Relaxed surfaces of MnTiO4 (Cmmm)

Miller indices refer to the conventional cell with roughly a = 6.3 Å, b = 6.4 Å, c = 2.9 Å. A slab's termination, or an adsorbate's site, needn't be the most stable one. Unless it was free, the lattice is the bulk crystal's, which may come from another functional.

A (010) slab (8 Mn, 32 O and 8 Ti atoms), relaxed in r2SCAN+U:
48
Lattice="2.9264 0 0 0 12.6602 0 0 0 26.7219" pbc="T T F"
O 1.463 0 7.285
O 1.463 6.33 7.285
Mn 0 0.001 8.379
O 0 1.948 8.399
O 0 4.383 8.401
Mn 0 6.331 8.379
O 0 8.278 8.399
O 0 10.713 8.401
Ti 1.463 3.166 8.73
Ti 1.463 9.496 8.73
O 1.463 0.002 9.734
O 1.463 6.332 9.734
O 1.463 3.164 10.555
O 1.463 9.494 10.555
Ti 1.463 0 11.59
Ti 1.463 6.33 11.59
O 0 1.273 11.755
Mn 0 3.165 11.845
O 0 5.057 11.754
O 0 7.603 11.755
Mn 0 9.496 11.845
O 0 11.387 11.754
O 1.463 3.166 12.998
O 1.463 9.496 12.998
O 1.463 -0.001 13.724
O 1.463 6.33 13.724
Mn 0 0 14.877
Mn 0 6.33 14.877
O 0 1.893 14.967
O 0 4.438 14.968
O 0 8.223 14.967
O 0 10.768 14.968
Ti 1.463 3.165 15.132
Ti 1.463 9.495 15.132
O 1.463 0.001 16.167
O 1.463 6.331 16.167
O 1.463 3.163 16.988
O 1.463 9.493 16.988
Ti 1.463 -0.001 17.992
Ti 1.463 6.329 17.992
O 0 1.217 18.323
Mn 0 3.164 18.343
O 0 5.112 18.321
O 0 7.547 18.323
Mn 0 9.494 18.343
O 0 11.442 18.321
O 1.463 3.165 19.437
O 1.463 9.495 19.437

A (100) slab (8 Mn, 32 O and 8 Ti atoms), relaxed in r2SCAN+U:
48
Lattice="2.9264 0 0 0 12.79 0 0 0 26.7266" pbc="T T F"
O 0 3.199 7.362
O 0 9.594 7.362
Ti 1.463 3.198 8.448
Ti 1.463 9.593 8.448
O 1.463 1.17 8.477
O 1.463 5.226 8.481
O 1.463 7.565 8.477
O 1.463 11.621 8.481
Mn 0 0.001 8.714
Mn 0 6.395 8.714
O 0 3.198 9.87
O 0 9.593 9.87
O 0 0.001 10.491
O 0 6.396 10.491
Mn 0 3.197 11.673
Mn 0 9.592 11.673
Ti 1.463 -0.001 11.849
O 1.463 1.973 11.755
O 1.463 4.422 11.756
Ti 1.463 6.394 11.849
O 1.463 8.368 11.755
O 1.463 10.817 11.756
O 0 0.001 13.032
O 0 6.396 13.032
O 0 3.196 13.694
O 0 9.591 13.694
Ti 1.463 3.198 14.877
Ti 1.463 9.593 14.877
O 1.463 1.225 14.971
O 1.463 5.17 14.97
O 1.463 7.62 14.971
O 1.463 11.565 14.97
Mn 0 0 15.053
Mn 0 6.395 15.053
O 0 3.196 16.236
O 0 9.591 16.236
O 0 -0.001 16.857
O 0 6.394 16.857
Mn 0 3.197 18.012
Mn 0 9.592 18.012
O 1.463 2.028 18.25
O 1.463 4.366 18.246
O 1.463 8.423 18.25
O 1.463 10.761 18.246
Ti 1.463 0 18.278
Ti 1.463 6.395 18.278
O 0 6.394 19.364
O 0 12.789 19.364

A (110) slab (4 Mn, 16 O and 4 Ti atoms), relaxed in r2SCAN+U with the first 12 atoms held:
24
Lattice="2.9264 0 0 0 4.4991 0 0 0 32.2" pbc="T T F"
O 1.463 0.772 11.849
Mn 0 4.407 12.703
O 1.463 3.544 13.558
O 0 1.244 14.053
Ti 1.463 2.135 14.953
O 0 3.025 15.852
O 1.463 0.726 16.348
Mn 0 4.361 17.202
O 1.463 3.498 18.057
O 0 1.198 18.552
Ti 1.463 2.089 19.452
O 0 2.979 20.351
O 1.463 0.636 7.321
Mn 0 0.008 8.235
O 1.463 3.466 8.997
O 0 1.228 9.576
Ti 1.463 2.21 10.436
O 0 3.067 11.335
O 1.463 0.693 20.893
Mn 0 4.33 21.729
O 1.463 3.406 22.56
O 0 1 23.139
Ti 1.463 2.144 23.926
O 0 2.629 24.924

A (310) slab (6 Mn, 24 O and 6 Ti atoms, net moment 0.5 μB), relaxed in r2SCAN+U with the first 16 atoms held:
36
Lattice="2.9264 0 0 0 10.1012 0 0 0 27.3034" pbc="T T F"
O 1.463 6.964 11.358
O 0 1.45 11.538
Mn 0 8.118 11.738
O 0 4.685 11.938
O 1.463 9.271 12.119
Ti 1.463 1.053 12.74
O 1.463 2.936 13.361
O 0 7.523 13.542
Mn 0 4.09 13.742
O 0 0.656 13.942
O 1.463 5.243 14.123
Ti 1.463 7.126 14.744
O 1.463 9.009 15.365
O 0 3.494 15.546
Mn 0 0.061 15.746
O 0 6.729 15.946
O 1.463 4.997 7.252
O 0 9.523 7.623
Mn 0 5.984 7.796
O 1.463 7.221 7.984
Ti 1.463 9.088 8.623
O 1.463 1.011 9.264
O 0 5.478 9.536
Mn 0 2.032 9.834
O 1.463 3.235 10.044
O 0 8.697 9.992
Ti 1.463 5.127 10.794
O 1.463 1.197 16.097
Ti 1.463 3 16.845
O 0 9.607 17.507
O 1.463 4.969 17.595
Mn 0 6.131 17.717
O 0 2.683 17.909
O 1.463 7.218 18.364
Ti 1.463 9.078 18.782
O 0 9.181 19.881
